Relaxed surfaces of Pt3Se4 (R-3m)

Miller indices refer to the conventional cell with roughly a = 3.8 Å, c = 35.6 Å. A slab's termination, or an adsorbate's site, needn't be the most stable one. Unless it was free, the lattice is the bulk crystal's, which may come from another functional.

A (0001) slab (3 Pt and 4 Se atoms), relaxed in r2SCAN+D4 with the first 3 atoms held:
7
Lattice="3.743 0 0 -1.8715 3.2415 0 0 0 23.2414" pbc="T T F"
Pt 1.871 1.081 9.841
Se 0 0 10.972
Se 0 2.161 13.551
Se 0 0 7.108
Pt 0 2.161 8.233
Pt 1.871 1.081 14.838
Se 0 0 16.136

A (1 0 -1 10) slab (30 Pt and 40 Se atoms), relaxed in r2SCAN+D4 with the first 28 atoms held:
70
Lattice="7.486 0 0 0 15.853 0 0 0 25.1329" pbc="T T F"
Pt 1.871 12.582 10.606
Pt 5.614 12.582 10.606
Se 0 14.146 10.627
Se 3.743 14.146 10.627
Se 1.871 9.11 10.887
Se 5.614 9.11 10.887
Pt 0 10.674 10.907
Pt 3.743 10.674 10.907
Pt 1.871 4.806 11.943
Pt 5.614 4.806 11.943
Se 0 6.487 11.854
Se 3.743 6.487 11.854
Se 0 3.126 12.031
Se 3.743 3.126 12.031
Se 1.871 0.502 12.999
Se 5.614 0.502 12.999
Pt 0 14.791 12.978
Pt 3.743 14.791 12.978
Se 0 11.32 13.259
Se 3.743 11.32 13.259
Pt 1.871 12.883 13.279
Pt 5.614 12.883 13.279
Se 1.871 8.696 14.226
Se 5.614 8.696 14.226
Pt 0 7.016 14.315
Pt 3.743 7.016 14.315
Se 1.871 5.335 14.403
Se 5.614 5.335 14.403
Se 7.481 8.251 7.046
Se 0 2.087 7.122
Se 3.746 2.084 7.114
Pt 1.872 0.418 7.345
Pt 5.617 0.419 7.344
Se 0.001 14.703 7.301
Se 3.745 14.702 7.281
Se 1.907 11.919 8.194
Se 5.575 11.924 8.2
Pt -0.001 10.386 8.257
Pt 3.742 10.356 8.314
Se 3.742 6.976 8.481
Pt 1.874 8.466 8.577
Pt 5.61 8.464 8.582
Se 1.86 4.294 9.46
Se 5.627 4.3 9.477
Pt 0.001 2.6 9.604
Pt 3.742 2.62 9.592
Se 1.885 0.957 9.724
Se 5.602 0.959 9.737
Pt 1.874 1.093 15.299
Pt 5.615 1.12 15.318
Se 0.011 2.716 15.335
Se 3.737 2.719 15.332
Se 1.877 13.508 15.64
Se 5.613 13.488 15.661
Pt 3.748 15.069 15.66
Pt 7.484 15.066 15.657
Pt 1.872 9.239 16.605
Pt 5.614 9.265 16.586
Se 3.759 7.584 16.792
Se 7.47 7.576 16.778
Se 0.012 10.821 16.768
Se 3.73 10.824 16.769
Pt 3.75 3.364 17.632
Pt 7.482 3.363 17.631
Se 1.874 4.849 17.69
Pt 1.873 1.488 17.88
Pt 5.615 1.458 17.965
Se 0.04 15.781 18.035
Se 3.708 15.785 18.044
Se 5.617 3.599 19.192

A (2 0 -2 11) slab (48 Pt and 64 Se atoms), relaxed in r2SCAN+D4 with the first 44 atoms held:
112
Lattice="7.486 0 0 -1.8715 26.068 0 0 0 25.9741" pbc="T T F"
Se 1.871 13.936 10.742
Se 5.614 13.936 10.742
Pt 1.871 18.223 10.974
Pt 5.614 18.223 10.974
Pt 0 20.14 11.205
Pt 3.743 20.14 11.205
Se 0 24.427 11.437
Se 3.743 24.427 11.437
Se 1.871 21.639 11.652
Se 5.614 21.639 11.652
Pt 0 0 11.811
Pt 3.743 0 11.811
Se 0 4.429 11.97
Se 3.743 4.429 11.97
Se 1.871 1.641 12.184
Se 5.614 1.641 12.184
Pt 1.871 5.928 12.416
Pt 5.614 5.928 12.416
Pt 0 7.845 12.648
Pt 3.743 7.845 12.648
Se 0 12.132 12.88
Se 3.743 12.132 12.88
Se 1.871 9.344 13.094
Se 5.614 9.344 13.094
Pt 1.871 13.773 13.253
Pt 5.614 13.773 13.253
Se 1.871 18.202 13.412
Se 5.614 18.202 13.412
Se 0 15.414 13.627
Se 3.743 15.414 13.627
Pt 0 19.701 13.859
Pt 3.743 19.701 13.859
Pt 1.871 21.618 14.09
Pt 5.614 21.618 14.09
Se 1.871 25.905 14.322
Se 5.614 25.905 14.322
Se 0 23.117 14.537
Se 3.743 23.117 14.537
Pt 1.871 1.478 14.696
Pt 5.614 1.478 14.696
Se 1.871 5.907 14.855
Se 5.614 5.907 14.855
Se 0 3.119 15.069
Se 3.743 3.119 15.069
Se 1.872 16.944 6.643
Se -0.009 9.183 7.238
Se 3.751 9.183 7.241
Pt 1.871 10.697 7.65
Pt 5.614 10.722 7.649
Se 5.615 15.321 7.71
Se 0.013 12.377 7.857
Se 3.729 12.377 7.857
Se 5.613 4.548 8.035
Pt 0.006 16.716 8.182
Pt 3.736 16.714 8.183
Pt 5.614 18.615 8.393
Pt 1.872 18.681 8.36
Se 1.859 23.08 8.446
Se 5.626 23.094 8.398
Se -0.053 20.169 8.708
Se 3.796 20.17 8.708
Pt 3.742 24.534 9.014
Pt 0.001 24.566 9.001
Se 1.871 2.999 9.069
Se 3.76 0.146 9.289
Se 7.47 0.141 9.274
Pt 0.003 4.406 9.571
Pt 3.738 4.404 9.574
Pt 1.871 6.284 9.807
Pt 5.613 6.321 9.755
Se 0.034 7.807 10.13
Se 3.708 7.808 10.13
Se 1.871 10.663 10.083
Se 5.614 10.654 10.104
Pt 0.001 12.283 10.394
Pt 3.742 12.283 10.394
Se -0.002 16.678 10.583
Se 3.746 16.676 10.585
Pt 0.001 7.418 15.285
Pt 3.742 7.418 15.287
Pt 1.872 9.308 15.47
Pt 5.614 9.325 15.497
Se 1.872 13.638 15.795
Se 5.615 13.652 15.807
Se 0.004 10.86 15.927
Se 3.739 10.861 15.925
Pt -0.001 15.296 16.073
Pt 3.744 15.296 16.074
Se -0.049 19.642 16.357
Se 3.797 19.64 16.356
Se 1.872 16.762 16.636
Se 5.615 16.759 16.654
Pt 1.875 21.13 16.709
Pt 5.616 21.191 16.675
Pt 0.007 23.08 16.933
Pt 3.742 23.083 16.931
Se 1.887 1.331 17.233
Se 5.599 1.326 17.217
Se 5.618 24.476 17.414
Pt -0.001 2.975 17.507
Pt 3.744 3.004 17.495
Se 0.033 7.411 17.769
Se 3.711 7.411 17.77
Se 1.861 4.448 18.099
Se 5.626 4.455 18.076
Pt 1.872 8.949 18.056
Pt 5.615 8.916 18.128
Pt 0.014 10.844 18.318
Pt 3.73 10.845 18.317
Se 1.876 22.828 18.468
Se 1.872 12.302 18.676
Se 5.614 10.666 19.856

A (01-12) slab (12 Pt and 16 Se atoms), relaxed in r2SCAN+D4:
28
Lattice="3.743 0 0 0 11.7999 0 0 0 26.3772" pbc="T T F"
Se 0 9.72 7.128
Se 0 4.405 7.326
Pt 1.871 6.089 7.518
Se 0 7.469 8.209
Pt 1.871 10.738 8.4
Pt 1.871 4.28 9.433
Se 0 0.131 9.526
Se 1.871 9.2 10.507
Pt 0 5.552 10.692
Se 1.871 2.752 11.223
Pt 0 10.447 11.589
Se 1.871 6.581 11.87
Pt 0 3.693 12.548
Se 1.871 11.653 12.745
Se 0 8.979 13.632
Pt 1.871 5.139 13.829
Se 0 2.25 14.507
Pt 1.871 10.185 14.788
Se 0 6.079 15.155
Pt 1.871 3.28 15.685
Se 0 11.431 15.87
Pt 0 4.552 16.944
Se 1.871 8.701 16.851
Pt 0 9.893 17.977
Se 1.871 1.363 18.168
Pt 0 2.743 18.86
Se 1.871 4.426 19.051
Se 1.871 10.912 19.249

A (0 1 -1 11) slab (30 Pt and 40 Se atoms), relaxed in r2SCAN+D4:
70
Lattice="7.486 0 0 1.8715 16.6083 0 0 0 28.3042" pbc="T T F"
Se 3.754 11.217 7.306
Se 3.746 2.845 8.082
Se 7.497 2.85 8.083
Se 7.501 12.377 8.524
Pt 1.894 10.835 8.743
Pt 5.617 10.843 8.743
Se 1.883 8.526 9.333
Se 5.626 8.533 9.333
Pt 1.879 2.649 9.642
Pt 5.621 2.638 9.63
Se 1.878 0.265 10.211
Se 5.622 0.258 10.218
Pt 3.754 11.103 10.603
Pt 7.497 11.132 10.641
Pt 7.497 8.458 10.936
Pt 3.756 8.488 10.963
Se 3.758 2.822 11.294
Se 7.485 2.824 11.294
Se 7.491 6.149 11.592
Se 3.753 6.186 11.592
Pt 3.748 0.368 11.883
Pt 7.495 0.368 11.883
Se 1.923 11.23 12.166
Se 5.587 11.238 12.162
Se 1.883 14.515 12.447
Se 5.619 14.516 12.449
Pt 1.873 8.848 12.826
Pt 5.637 8.853 12.824
Pt 1.871 6.19 13.163
Pt 5.632 6.194 13.178
Se 1.878 0.496 13.546
Se 5.622 0.496 13.544
Se 1.878 3.841 13.855
Se 5.615 3.865 13.901
Pt 3.751 14.659 14.132
Pt 7.495 14.654 14.131
Se 3.759 8.84 14.362
Se 7.496 8.864 14.408
Se 3.751 12.209 14.719
Se 7.496 12.209 14.717
Pt 3.742 6.511 15.085
Pt 7.503 6.515 15.1
Pt 3.737 3.852 15.439
Pt 7.501 3.857 15.437
Se 1.876 14.798 15.816
Se 5.627 14.797 15.814
Se 3.787 1.467 16.101
Se 7.451 1.475 16.097
Pt 1.879 12.337 16.38
Pt 5.626 12.337 16.38
Se 5.621 6.519 16.671
Se 1.883 6.556 16.671
Se 1.888 9.881 16.969
Se 5.616 9.883 16.969
Pt 1.877 4.247 17.327
Pt 5.618 4.217 17.3
Pt 1.877 1.573 17.622
Pt 5.62 1.602 17.66
Se 3.752 12.447 18.045
Se 7.496 12.44 18.052
Pt 3.752 10.067 18.633
Pt 7.495 10.056 18.621
Se 3.748 4.172 18.93
Se 7.491 4.178 18.93
Pt 3.757 1.861 19.52
Pt 7.48 1.869 19.52
Se 1.873 0.328 19.739
Se 1.877 9.855 20.18
Se 5.628 9.86 20.181
Se 5.619 1.488 20.957

A (20-25) slab (42 Pt and 56 Se atoms), relaxed in r2SCAN+D4 with the first 42 atoms held:
98
Lattice="7.486 0 0 -1.8715 23.8214 0 0 0 26.3808" pbc="T T F"
Pt 0 12.278 11.027
Pt 3.743 12.278 11.027
Se 0 20.298 11.378
Se 3.743 20.298 11.378
Pt 1.871 5.605 11.471
Pt 5.614 5.605 11.471
Se 1.871 13.78 11.787
Se 5.614 13.78 11.787
Se 1.871 23.055 11.846
Se 5.614 23.055 11.846
Pt 0 7.409 12.161
Pt 3.743 7.409 12.161
Se 0 16.537 12.254
Se 3.743 16.537 12.254
Pt 1.871 0.735 12.605
Pt 5.614 0.735 12.605
Se 1.871 8.755 12.957
Se 5.614 8.755 12.957
Pt 1.871 17.883 13.05
Pt 5.614 17.883 13.05
Se 0 2.237 13.365
Se 3.743 2.237 13.365
Se 0 11.512 13.424
Se 3.743 11.512 13.424
Pt 0 19.687 13.739
Pt 3.743 19.687 13.739
Se 1.871 4.994 13.833
Se 5.614 4.994 13.833
Pt 1.871 13.013 14.184
Pt 5.614 13.013 14.184
Se 1.871 21.033 14.535
Se 5.614 21.033 14.535
Pt 0 6.34 14.628
Pt 3.743 6.34 14.628
Se 0 14.515 14.944
Se 3.743 14.515 14.944
Se 0 23.79 15.003
Se 3.743 23.79 15.003
Pt 1.871 8.144 15.318
Pt 5.614 8.144 15.318
Se 1.871 17.272 15.411
Se 5.614 17.272 15.411
Se 5.613 5.22 6.936
Se 0.014 10.044 7.226
Se 3.73 10.043 7.227
Se 1.871 3.393 7.712
Pt 1.872 11.442 7.982
Pt 5.615 11.416 7.992
Pt 0.018 4.743 8.388
Pt 3.724 4.742 8.389
Se 5.614 17.602 8.5
Se -0.012 12.999 8.596
Se 3.756 12.999 8.596
Se 0.002 22.44 8.598
Se 3.74 22.44 8.597
Pt 1.87 6.544 9.025
Pt 5.614 6.581 8.98
Se 1.871 15.99 8.962
Pt 1.873 23.734 9.493
Pt 5.609 23.73 9.495
Se 0.029 7.944 9.701
Se 3.712 7.943 9.7
Pt 0.031 17.153 9.93
Pt 3.715 17.15 9.93
Se 5.614 1.448 10.148
Se 1.869 1.45 10.155
Se 1.872 10.779 10.332
Se 5.614 10.773 10.346
Pt 5.619 18.929 10.6
Se -0.001 4.195 10.732
Se 3.744 4.195 10.732
Pt 1.869 18.93 10.656
Pt 0.001 1.492 15.698
Pt 3.74 1.494 15.698
Se 0 9.527 16.112
Se 3.744 9.527 16.113
Pt 3.745 18.642 16.131
Pt -0.005 18.641 16.189
Se 1.87 2.764 16.626
Se 5.614 2.761 16.627
Se 1.871 12.285 16.624
Se 5.616 12.295 16.614
Pt 1.903 20.428 16.858
Pt 5.579 20.426 16.86
Se 0.034 5.725 17.036
Se 3.709 5.725 17.036
Pt 0 13.826 17.292
Pt 3.744 13.821 17.294
Se 3.743 21.744 17.608
Pt 1.871 7.139 17.714
Pt 5.615 7.093 17.76
Se 1.874 15.105 18.209
Se 5.612 15.127 18.173
Se 0 19.94 18.286
Pt 0.013 8.919 18.427
Pt 3.731 8.918 18.427
Se 1.872 10.248 19.119
Se 5.616 8.352 19.868

A (1 0 -1 31) slab (30 Pt and 40 Se atoms), relaxed in r2SCAN+D4:
70
Lattice="3.743 0 0 -1.8715 35.4476 0 0 0 26.3556" pbc="T T F"
Se 0 6.138 7.25
Se 1.871 23.391 7.618
Pt 1.871 4.811 8.083
Se 1.871 2.145 8.249
Se 1.871 9.258 8.307
Pt 0 22.053 8.617
Se 0 26.46 8.558
Pt 0 7.875 9.026
Pt 0 3.311 9.233
Se 0 12.356 9.315
Se 1.871 20.667 9.359
Pt 1.871 25.071 9.521
Se 1.871 29.572 9.529
Pt 1.871 10.976 10.036
Pt 1.871 6.394 10.212
Se 1.871 15.459 10.346
Pt 0 28.143 10.439
Se 0 23.707 10.473
Se 0 32.652 10.584
Se 0 4.956 10.969
Pt 0 14.066 11.055
Pt 0 9.435 11.209
Se 0 18.579 11.333
Se 1.871 26.75 11.364
Pt 1.871 31.198 11.457
Se 0 0.233 11.748
Se 1.871 8.033 11.948
Pt 1.871 17.191 12.06
Pt 1.871 12.537 12.238
Se 0 29.772 12.331
Se 1.871 21.617 12.378
Pt 0 34.206 12.565
Se 1.871 3.131 12.952
Se 0 11.153 13
Pt 0 20.241 13.119
Pt 0 15.652 13.237
Se 0 24.74 13.356
Se 1.871 32.762 13.404
Pt 0 1.688 13.791
Se 0 6.121 14.025
Se 1.871 14.276 13.977
Pt 1.871 23.356 14.118
Pt 1.871 18.702 14.296
Se 1.871 27.86 14.408
Se 1.871 0.213 14.608
Pt 1.871 4.695 14.899
Se 1.871 9.143 14.992
Se 0 17.314 15.023
Pt 0 26.458 15.147
Pt 0 21.827 15.3
Se 0 30.937 15.387
Se 0 3.242 15.772
Pt 0 7.75 15.916
Se 0 12.186 15.882
Se 1.871 20.434 16.009
Pt 1.871 29.5 16.143
Pt 1.871 24.917 16.32
Se 1.871 6.321 16.827
Pt 1.871 10.822 16.834
Se 1.871 15.226 16.997
Se 0 23.537 17.04
Pt 0 32.582 17.123
Pt 0 28.018 17.33
Pt 0 13.84 17.738
Se 0 9.434 17.797
Se 1.871 26.635 18.049
Se 1.871 33.748 18.107
Pt 1.871 31.082 18.273
Se 1.871 12.502 18.738
Se 0 29.755 19.106

A (02-21) slab (42 Pt and 56 Se atoms), relaxed in r2SCAN+D4 with the first 42 atoms held:
98
Lattice="7.486 0 0 -1.8715 23.2259 0 0 0 27.5918" pbc="T T F"
Pt 0 11.387 11.487
Pt 3.743 11.387 11.487
Pt 0 16.381 11.72
Pt 3.743 16.381 11.72
Se 0 21.686 11.967
Se 3.743 21.686 11.967
Se 1.871 3.614 12.207
Se 5.614 3.614 12.207
Se 1.871 7.471 12.387
Se 5.614 7.471 12.387
Se 1.871 12.625 12.627
Se 5.614 12.625 12.627
Pt 1.871 17.93 12.874
Pt 5.614 17.93 12.874
Pt 1.871 22.924 13.106
Pt 5.614 22.924 13.106
Pt 0 4.693 13.339
Pt 3.743 4.693 13.339
Se 0 9.997 13.586
Se 3.743 9.997 13.586
Se 0 15.151 13.826
Se 3.743 15.151 13.826
Se 0 19.009 14.006
Se 3.743 19.009 14.006
Se 1.871 0.937 14.246
Se 5.614 0.937 14.246
Pt 1.871 6.242 14.493
Pt 5.614 6.242 14.493
Pt 1.871 11.236 14.725
Pt 5.614 11.236 14.725
Pt 1.871 16.23 14.958
Pt 5.614 16.23 14.958
Se 1.871 21.535 15.205
Se 5.614 21.535 15.205
Se 0 3.463 15.445
Se 3.743 3.463 15.445
Se 0 7.321 15.625
Se 3.743 7.321 15.625
Se 0 12.475 15.865
Se 3.743 12.475 15.865
Pt 0 17.779 16.112
Pt 3.743 17.779 16.112
Se -0.002 10.406 7.148
Se 3.743 10.412 7.138
Se 0 17.334 7.239
Se 3.744 15.321 7.493
Pt 1.869 11.462 8.31
Pt 5.616 11.461 8.313
Pt 1.885 16.437 8.502
Pt 5.604 16.437 8.502
Se 1.872 21.917 8.751
Se 5.61 21.91 8.759
Se 0.002 5.684 8.886
Se 3.745 3.8 9.032
Se 3.741 12.777 9.348
Se 0.001 12.762 9.353
Pt 0.001 18.011 9.608
Pt 3.744 17.961 9.645
Pt -0.005 22.989 9.908
Pt 3.742 22.987 9.908
Pt 1.908 4.836 10.136
Pt 5.586 4.834 10.138
Se 1.876 10.144 10.369
Se 5.61 10.148 10.368
Se 1.871 15.257 10.587
Se 5.615 15.256 10.588
Se 1.902 19.129 10.677
Se 5.586 19.128 10.678
Se -0.004 1.071 10.947
Se 3.74 1.075 10.946
Pt 0.005 6.368 11.26
Pt 3.742 6.35 11.315
Pt 0.001 22.809 16.294
Pt 3.742 22.805 16.295
Pt 5.616 4.597 16.503
Pt 1.867 4.578 16.559
Se 1.878 9.865 16.871
Se 5.618 9.853 16.877
Se 1.905 14.992 17.119
Se 5.582 14.99 17.119
Se 1.867 18.896 17.27
Se 5.619 18.895 17.27
Se -0.001 0.545 17.532
Se 3.743 0.538 17.54
Pt -0.029 6.102 17.694
Pt 3.767 6.106 17.691
Pt 0.007 11.159 17.924
Pt 3.746 11.163 17.924
Pt 0.001 16.102 18.181
Pt 3.744 16.153 18.157
Se 5.613 7.194 18.745
Se 1.872 5.226 18.943
Se 1.878 12.233 19.078
Se 5.617 12.223 19.09
Pt 1.895 17.658 19.315
Pt 5.593 17.658 19.315
Se 0.001 16.766 20.546
Se 3.744 18.505 20.553

A (1 0 -1 25) slab (27 Pt and 36 Se atoms), relaxed in r2SCAN+D4:
63
Lattice="3.743 0 0 -1.8715 29.3982 0 0 0 26.7221" pbc="T T F"
Se 0 7.488 7.179
Se 0 21.62 7.589
Se 1.871 3.426 7.892
Pt 1.871 6.102 7.912
Se 1.871 10.527 8.469
Pt 1.871 20.21 8.483
Se 1.871 24.607 8.763
Pt 0 4.522 8.949
Pt 0 9.094 9.078
Se 0 18.771 9.122
Pt 0 23.148 9.616
Se 0 13.534 9.706
Se 0 27.633 9.974
Pt 1.871 7.526 10.151
Pt 1.871 12.104 10.324
Se 1.871 21.716 10.458
Se 0 6.036 10.801
Pt 1.871 26.136 10.771
Se 1.871 16.526 10.963
Se 0 1.208 11.264
Pt 0 10.479 11.374
Pt 0 15.088 11.587
Se 0 24.678 11.585
Se 1.871 9.027 12.007
Pt 0 29.094 12.028
Se 0 19.512 12.201
Se 1.871 4.091 12.622
Pt 1.871 13.471 12.649
Pt 1.871 18.091 12.83
Se 1.871 27.604 12.789
Se 0 12.037 13.303
Pt 0 2.592 13.361
Se 1.871 22.545 13.419
Se 0 6.978 13.933
Pt 0 16.49 13.892
Se 1.871 1.092 14.1
Pt 0 21.111 14.073
Se 1.871 15.07 14.522
Pt 1.871 5.488 14.694
Se 0 25.555 14.716
Se 1.871 9.904 15.137
Pt 1.871 19.494 15.135
Pt 1.871 24.103 15.349
Se 0 3.976 15.458
Se 0 18.056 15.759
Se 1.871 28.546 15.922
Pt 0 8.445 15.951
Se 0 12.866 16.264
Pt 0 22.478 16.398
Pt 0 27.055 16.572
Se 1.871 6.949 16.748
Se 1.871 21.048 17.016
Pt 1.871 11.434 17.106
Se 1.871 15.811 17.6
Pt 1.871 25.488 17.644
Pt 0 0.662 17.773
Se 0 9.975 17.959
Pt 0 14.372 18.239
Se 0 24.055 18.253
Se 1.871 1.757 18.83
Pt 0 28.48 18.81
Se 1.871 12.961 19.133
Se 1.871 27.094 19.543

A (1 0 -1 34) slab (33 Pt and 44 Se atoms), relaxed in r2SCAN+D4 with the first 35 atoms held:
77
Lattice="3.743 0 0 0 38.5253 0 0 0 26.7269" pbc="T T F"
Pt 0 15.229 10.943
Se 0 19.739 11.014
Se 1.871 2.73 11.054
Pt 1.871 32.19 11.056
Pt 0 1.359 11.807
Se 1.871 13.81 11.848
Se 0 30.819 11.808
Pt 1.871 18.32 11.919
Se 0 5.821 12.03
Se 1.871 22.83 11.99
Pt 0 35.281 12.032
Pt 1.871 4.45 12.783
Se 0 16.901 12.824
Se 1.871 33.91 12.785
Pt 0 21.411 12.895
Se 1.871 8.912 13.006
Se 0 25.921 12.966
Pt 1.871 38.372 13.008
Pt 0 7.541 13.759
Se 1.871 19.992 13.8
Se 0 37.001 13.761
Pt 1.871 24.502 13.871
Se 1.871 29.012 13.942
Pt 0 2.938 13.984
Se 0 12.003 13.982
Se 1.871 1.567 14.737
Pt 1.871 10.632 14.735
Se 0 23.083 14.776
Pt 0 27.593 14.847
Se 0 32.103 14.918
Pt 1.871 6.029 14.96
Se 1.871 15.094 14.958
Se 0 4.658 15.713
Pt 0 13.723 15.711
Se 1.871 26.174 15.753
Se 0 7.383 7.204
Se 1.871 28.786 7.175
Pt 0 27.485 8.049
Se 1.871 10.475 8.108
Se 0 31.941 8.145
Pt 1.871 6.053 8.22
Se 0 24.83 8.296
Se 0 4.646 8.919
Pt 1.871 30.578 8.899
Se 0 13.573 9.044
Pt 0 9.093 9.077
Se 1.871 35.065 9.091
Pt 1.871 26.024 9.244
Pt 0 33.701 9.84
Se 1.871 7.737 10.032
Pt 1.871 12.163 9.976
Se 1.871 16.653 10.034
Pt 0 29.129 10.129
Se 0 38.16 10.086
Pt 1.871 36.788 10.82
Se 0 10.781 10.918
Se 1.871 27.716 10.932
Pt 1.871 30.686 15.822
Se 1.871 35.116 15.8
Se 0 18.208 15.856
Pt 0 9.123 15.951
Pt 1.871 16.783 16.643
Se 1.871 7.753 16.687
Se 0 29.262 16.733
Pt 0 33.762 16.759
Pt 1.871 12.207 16.908
Se 0 38.179 16.864
Pt 0 19.884 17.556
Pt 1.871 36.793 17.604
Se 0 10.845 17.665
Se 1.871 32.364 17.713
Pt 0 15.336 17.878
Se 1.871 13.966 18.617
Se 1.871 21.016 18.595
Se 0 35.47 18.635
Pt 1.871 18.412 18.74
Se 0 17.116 19.624

A (1 0 -1 34) slab (33 Pt and 44 Se atoms), relaxed in r2SCAN+D4 with the first 35 atoms held:
77
Lattice="3.743 0 0 0 38.5253 0 0 0 27.703" pbc="T T F"
Pt 0 1.359 11.807
Se 1.871 13.81 11.848
Se 0 30.819 11.808
Pt 1.871 18.32 11.919
Se 0 5.821 12.03
Se 1.871 22.83 11.99
Pt 0 35.281 12.032
Pt 1.871 4.45 12.783
Se 0 16.901 12.824
Se 1.871 33.91 12.785
Pt 0 21.411 12.895
Se 1.871 8.912 13.006
Se 0 25.921 12.966
Pt 1.871 38.372 13.008
Pt 0 7.541 13.759
Se 1.871 19.992 13.8
Se 0 37.001 13.761
Pt 1.871 24.502 13.871
Se 1.871 29.012 13.942
Pt 0 2.938 13.984
Se 0 12.003 13.982
Se 1.871 1.567 14.737
Pt 1.871 10.632 14.735
Se 0 23.083 14.776
Pt 0 27.593 14.847
Se 0 32.103 14.918
Pt 1.871 6.029 14.96
Se 1.871 15.094 14.958
Se 0 4.658 15.713
Pt 0 13.723 15.711
Se 1.871 26.174 15.753
Pt 1.871 30.684 15.824
Pt 0 9.12 15.936
Se 0 18.185 15.934
Se 1.871 35.194 15.895
Se 0 7.397 7.203
Se 1.871 10.482 8.101
Se 0 31.931 8.093
Pt 1.871 6.066 8.216
Se 0 4.665 8.924
Se 0 13.588 9.043
Pt 1.871 30.628 8.961
Pt 0 9.104 9.076
Se 1.871 28.014 9.055
Se 1.871 35.07 9.093
Pt 0 33.703 9.831
Se 1.871 7.748 10.031
Pt 1.871 12.175 9.969
Se 1.871 16.652 10.031
Pt 0 29.14 10.111
Se 0 38.167 10.077
Pt 1.871 36.803 10.827
Se 0 10.796 10.914
Pt 0 15.236 10.95
Se 1.871 2.735 11.05
Se 0 19.744 11.01
Pt 1.871 32.253 11.057
Se 1.871 7.75 16.688
Pt 1.871 16.809 16.711
Se 0 29.26 16.736
Se 1.871 21.284 16.826
Pt 0 33.782 16.78
Pt 1.871 12.216 16.916
Se 0 38.261 17.028
Se 0 10.843 17.648
Pt 0 19.867 17.626
Se 1.871 32.363 17.702
Pt 1.871 36.834 17.697
Pt 0 15.287 17.906
Pt 1.871 22.981 18.511
Se 1.871 13.923 18.661
Se 0 35.471 18.681
Pt 1.871 18.426 18.873
Se 0 24.145 19.515
Se 0 17.058 19.607
Pt 0 21.521 19.703
Se 1.871 20.226 20.585

A (0 1 -1 23) slab (24 Pt and 32 Se atoms), relaxed in r2SCAN+D4:
56
Lattice="3.743 0 0 1.8715 27.4258 0 0 0 28.688" pbc="T T F"
Se 1.871 20.319 8.288
Se 1.871 3.652 8.427
Pt 1.871 6.031 8.707
Se 3.743 7.592 8.827
Se 3.743 17.121 9.38
Pt 3.743 19.559 9.658
Se 3.743 0.686 9.768
Pt 3.743 3.067 9.953
Pt 3.743 5.672 10.543
Se 1.871 14.123 10.652
Pt 1.871 16.634 10.978
Se 3.743 25.136 11.167
Pt 1.871 0.157 11.257
Se 1.871 19.137 11.27
Pt 1.871 2.792 11.836
Se 1.871 5.249 12.042
Se 3.743 11.193 12.039
Pt 3.743 13.7 12.293
Se 3.743 16.186 12.588
Se 1.871 22.2 12.619
Pt 1.871 24.634 12.646
Pt 1.871 27.275 13.178
Se 3.743 2.288 13.305
Se 1.871 8.292 13.384
Pt 1.871 10.789 13.679
Se 1.871 13.295 13.908
Se 3.743 19.278 14.021
Pt 3.743 21.714 14.113
Pt 3.743 24.36 14.575
Se 3.743 26.795 14.667
Se 3.743 5.353 14.78
Pt 3.743 7.858 15.009
Se 3.743 10.355 15.304
Se 1.871 16.36 15.383
Pt 1.871 18.799 15.51
Pt 1.871 21.44 16.042
Se 1.871 2.461 16.1
Se 1.871 23.874 16.069
Pt 1.871 4.947 16.395
Se 1.871 7.455 16.649
Se 3.743 13.398 16.646
Pt 3.743 15.856 16.852
Pt 3.743 18.49 17.431
Se 1.871 26.937 17.418
Se 3.743 20.937 17.521
Pt 3.743 2.013 17.71
Se 3.743 4.525 18.036
Pt 1.871 12.975 18.145
Pt 1.871 15.581 18.735
Se 1.871 17.962 18.92
Pt 3.743 26.514 19.03
Se 1.871 1.526 19.308
Se 1.871 11.056 19.861
Pt 3.743 12.617 19.981
Se 3.743 14.995 20.261
Se 1.871 25.754 20.4
